Relaxed structures: MgTiO3

In MgTiO3, one Ti atom in 8 was replaced by V, Zr or Bi. All runs used one cell of 40 atoms, in which the atoms and the lattice relaxed.

V substituting for Ti in MgTiO3 (R3c), 1 in 8, spin-polarized, relaxed in r2SCAN (VASP):
{"group": "R3", "cell": {"a": 10.121, "c": 13.706}, "sites": [["Mg", "3a", 0, 0, 0.4994], ["Mg", "3a", 0, 0, 0.999], ["Mg", "9b", 0.0016, 0.5007, 0.499], ["Mg", "9b", 0.1667, 0.334, 0.3329], ["O", "9b", 0.0205, 0.8498, 0.7258], ["O", "9b", 0.0206, 0.1737, 0.2255], ["O", "9b", 0.0211, 0.674, 0.2258], ["O", "9b", 0.0215, 0.3479, 0.7251], ["O", "9b", 0.1525, 0.6744, 0.7254], ["O", "9b", 0.1525, 0.4787, 0.2254], ["O", "9b", 0.1589, 0.0152, 0.8911], ["O", "9b", 0.1595, 0.1459, 0.3924], ["Ti", "3a", 0, 0, 0.2857], ["Ti", "9b", 0.0002, 0.5, 0.286], ["Ti", "9b", 0.1665, 0.8331, 0.1194], ["V", "3a", 0, 0, 0.7876]]}

V substituting for Ti in MgTiO3 (R3c), 1 in 8, spin-polarized, relaxed in PBEsol (VASP):
{"group": "R3", "cell": {"a": 10.123, "c": 13.664}, "sites": [["Mg", "3a", 0, 0, 0.5003], ["Mg", "3a", 0, 0, 0.9997], ["Mg", "9b", 0.0015, 0.5006, 0.4998], ["Mg", "9b", 0.1668, 0.3341, 0.3337], ["O", "9b", 0.0215, 0.8515, 0.7257], ["O", "9b", 0.0216, 0.1735, 0.2252], ["O", "9b", 0.0221, 0.6738, 0.2256], ["O", "9b", 0.0226, 0.3493, 0.7248], ["O", "9b", 0.1511, 0.6742, 0.7252], ["O", "9b", 0.1515, 0.4776, 0.2252], ["O", "9b", 0.1592, 0.0167, 0.8905], ["O", "9b", 0.1597, 0.145, 0.3922], ["Ti", "3a", 0, 0, 0.2856], ["Ti", "9b", 0.0002, 0.4999, 0.2859], ["Ti", "9b", 0.1664, 0.833, 0.1193], ["V", "3a", 0, 0, 0.7878]]}

Zr substituting for Ti in MgTiO3 (R3c), 1 in 8, relaxed in r2SCAN (VASP):
{"group": "R3", "cell": {"a": 10.19, "c": 13.818}, "sites": [["Mg", "3a", 0, 0, 0.0022], ["Mg", "3a", 0, 0, 0.4977], ["Mg", "9b", 0.0035, 0.5022, 0.9975], ["Mg", "9b", 0.1692, 0.8299, 0.8324], ["O", "9b", 0.0196, 0.3454, 0.7271], ["O", "9b", 0.0209, 0.6733, 0.224], ["O", "9b", 0.0225, 0.8358, 0.7231], ["O", "9b", 0.0226, 0.1736, 0.2258], ["O", "9b", 0.1534, 0.6707, 0.7261], ["O", "9b", 0.1534, 0.48, 0.2262], ["O", "9b", 0.1597, 0.1437, 0.3915], ["O", "9b", 0.1614, 0.0106, 0.8955], ["Ti", "3a", 0, 0, 0.2858], ["Ti", "9b", 0.003, 0.5033, 0.286], ["Ti", "9b", 0.1661, 0.3335, 0.118], ["Zr", "3a", 0, 0, 0.7875]]}

Zr substituting for Ti in MgTiO3 (R3c), 1 in 8, relaxed in PBEsol (VASP):
{"group": "R3", "cell": {"a": 10.192, "c": 13.784}, "sites": [["Mg", "3a", 0, 0, 0.0032], ["Mg", "3a", 0, 0, 0.4984], ["Mg", "9b", 0.0034, 0.5021, 0.9983], ["Mg", "9b", 0.1692, 0.8299, 0.8331], ["O", "9b", 0.0205, 0.3466, 0.7268], ["O", "9b", 0.022, 0.673, 0.2237], ["O", "9b", 0.0235, 0.8371, 0.723], ["O", "9b", 0.0238, 0.1733, 0.2254], ["O", "9b", 0.152, 0.6704, 0.7258], ["O", "9b", 0.1522, 0.479, 0.2259], ["O", "9b", 0.1599, 0.1428, 0.3912], ["O", "9b", 0.1616, 0.0116, 0.8955], ["Ti", "3a", 0, 0, 0.2856], ["Ti", "9b", 0.0033, 0.5035, 0.2858], ["Ti", "9b", 0.166, 0.3335, 0.1178], ["Zr", "3a", 0, 0, 0.7881]]}

Bi substituting for Ti in MgTiO3 (R3c), 1 in 8, spin-polarized, relaxed in r2SCAN (VASP):
{"group": "R3", "cell": {"a": 10.239, "c": 13.885}, "sites": [["Bi", "3a", 0, 0, 0.7843], ["Mg", "3a", 0, 0, 0.0012], ["Mg", "3a", 0, 0, 0.497], ["Mg", "9b", 0.0071, 0.5029, 0.9966], ["Mg", "9b", 0.17, 0.828, 0.8322], ["O", "9b", 0.0191, 0.3442, 0.7283], ["O", "9b", 0.0213, 0.8206, 0.7231], ["O", "9b", 0.0214, 0.6737, 0.2228], ["O", "9b", 0.0231, 0.1733, 0.2258], ["O", "9b", 0.1538, 0.6679, 0.7263], ["O", "9b", 0.1551, 0.4821, 0.2281], ["O", "9b", 0.1597, 0.1418, 0.3909], ["O", "9b", 0.163, 0.0071, 0.8984], ["Ti", "3a", 0, 0, 0.2857], ["Ti", "9b", 0.0004, 0.4993, 0.784], ["Ti", "9b", 0.0043, 0.5052, 0.285]]}

Bi substituting for Ti in MgTiO3 (R3c), 1 in 8, spin-polarized, relaxed in PBEsol (VASP):
{"group": "R3", "cell": {"a": 10.242, "c": 13.861}, "sites": [["Bi", "3a", 0, 0, 0.7849], ["Mg", "3a", 0, 0, 0.0021], ["Mg", "3a", 0, 0, 0.4973], ["Mg", "9b", 0.0073, 0.5029, 0.9972], ["Mg", "9b", 0.1701, 0.8277, 0.8329], ["O", "9b", 0.0199, 0.3452, 0.7281], ["O", "9b", 0.0221, 0.8212, 0.7232], ["O", "9b", 0.0226, 0.6732, 0.2224], ["O", "9b", 0.0243, 0.173, 0.2254], ["O", "9b", 0.1524, 0.6675, 0.726], ["O", "9b", 0.1541, 0.4813, 0.2278], ["O", "9b", 0.1601, 0.1407, 0.3905], ["O", "9b", 0.1634, 0.0076, 0.8989], ["Ti", "3a", 0, 0, 0.2854], ["Ti", "9b", 0.0003, 0.4992, 0.7837], ["Ti", "9b", 0.0049, 0.5055, 0.2849]]}
